Relaxed structures from a DFT study of an adlayer of NO on Mo(111)

They can include metastable forms and reference structures, such as a clean host or a free molecule. Learned potentials proposed many of the starting structures, and made any amorphous part.

A slab (Mo84N21O21), relaxed in rev-vdW-DF2 with the first 42 atoms held:
126
Lattice="11.7814 0 0 -5.8907 10.203 0 0 0 27.5" pbc="T T F"
Mo 9.257 0.486 6
Mo 1.683 1.943 6
Mo 5.891 3.401 6
Mo -1.683 4.859 6
Mo 2.525 6.316 6
Mo 6.732 7.774 6
Mo -0.841 9.231 6
Mo 6.732 0.972 6.909
Mo -0.841 2.429 6.909
Mo 3.366 3.887 6.909
Mo 7.574 5.344 6.909
Mo 0 6.802 6.909
Mo 4.208 8.26 6.909
Mo -3.366 9.717 6.909
Mo 0 0 7.818
Mo 4.208 1.458 7.818
Mo 8.415 2.915 7.818
Mo 0.842 4.373 7.818
Mo 5.049 5.83 7.818
Mo -2.525 7.288 7.818
Mo 1.683 8.745 7.818
Mo 9.257 0.486 8.727
Mo 1.683 1.943 8.727
Mo 5.891 3.401 8.727
Mo -1.683 4.859 8.727
Mo 2.525 6.316 8.727
Mo 6.732 7.774 8.727
Mo -0.841 9.231 8.727
Mo 6.732 0.972 9.636
Mo -0.841 2.429 9.636
Mo 3.366 3.887 9.636
Mo 7.574 5.344 9.636
Mo 0 6.802 9.636
Mo 4.208 8.26 9.636
Mo -3.366 9.717 9.636
Mo 0 0 10.545
Mo 4.208 1.458 10.545
Mo 8.415 2.915 10.545
Mo 0.842 4.373 10.545
Mo 5.049 5.83 10.545
Mo -2.525 7.288 10.545
Mo 1.683 8.745 10.545
Mo 9.251 0.487 11.463
Mo 1.677 1.945 11.462
Mo 5.885 3.402 11.462
Mo -1.688 4.86 11.463
Mo 2.519 6.318 11.463
Mo 6.726 7.775 11.463
Mo -0.847 9.233 11.463
Mo 6.732 0.976 12.356
Mo -0.842 2.433 12.356
Mo 3.366 3.891 12.356
Mo 7.574 5.349 12.356
Mo 0 6.806 12.356
Mo 4.207 8.264 12.356
Mo -3.367 9.721 12.356
Mo 4.198 1.435 13.299
Mo 8.406 2.893 13.299
Mo 0.832 4.351 13.299
Mo 5.039 5.808 13.299
Mo -2.534 7.266 13.299
Mo 1.673 8.723 13.3
Mo 5.881 10.181 13.3
Mo 9.286 0.499 14.187
Mo 1.713 1.957 14.186
Mo 5.921 3.414 14.185
Mo -1.653 4.871 14.187
Mo 2.554 6.329 14.188
Mo 6.761 7.787 14.187
Mo -0.812 9.244 14.187
Mo 6.696 0.944 15.084
Mo -0.877 2.401 15.083
Mo 3.331 3.86 15.082
Mo 7.538 5.319 15.081
Mo -0.037 6.775 15.083
Mo 4.17 8.232 15.084
Mo -3.403 9.69 15.083
N 1.454 0.994 16.039
N 5.662 2.452 16.038
N -1.908 3.91 16.04
N 2.299 5.365 16.042
N 6.505 6.823 16.041
N -1.07 8.281 16.041
N 3.137 9.739 16.041
Mo 3.989 1.428 16.404
Mo 8.196 2.888 16.399
Mo 0.623 4.343 16.402
Mo 4.83 5.799 16.404
Mo -2.744 7.257 16.404
Mo 1.463 8.713 16.405
Mo 5.67 10.172 16.404
N 7.044 0.612 17.036
N -0.527 2.071 17.037
N 3.683 3.528 17.037
N 7.892 4.988 17.037
N 0.316 6.444 17.037
N 4.522 7.899 17.036
N -3.052 9.359 17.036
O 9.613 0.187 17.07
O 2.039 1.646 17.068
O 6.248 3.105 17.067
O -1.325 4.561 17.07
O 2.882 6.016 17.071
O 7.089 7.476 17.07
O -0.486 8.932 17.071
O 6.662 0.787 18.165
N 4.338 1.203 18.201
O -0.918 2.245 18.164
N 8.545 2.663 18.198
O 3.289 3.703 18.163
N 0.971 4.115 18.2
O 7.5 5.162 18.163
N 5.18 5.57 18.201
O -0.073 6.616 18.165
N -2.394 7.031 18.201
O 4.135 8.073 18.165
N 1.813 8.487 18.201
O -3.439 9.534 18.164
N 6.021 9.947 18.201
O 8.401 2.583 19.349
O 4.199 1.118 19.352
O 0.826 4.029 19.351
O 5.037 5.481 19.352
O -2.535 6.943 19.352
O 1.672 8.398 19.352
O 5.878 9.861 19.352
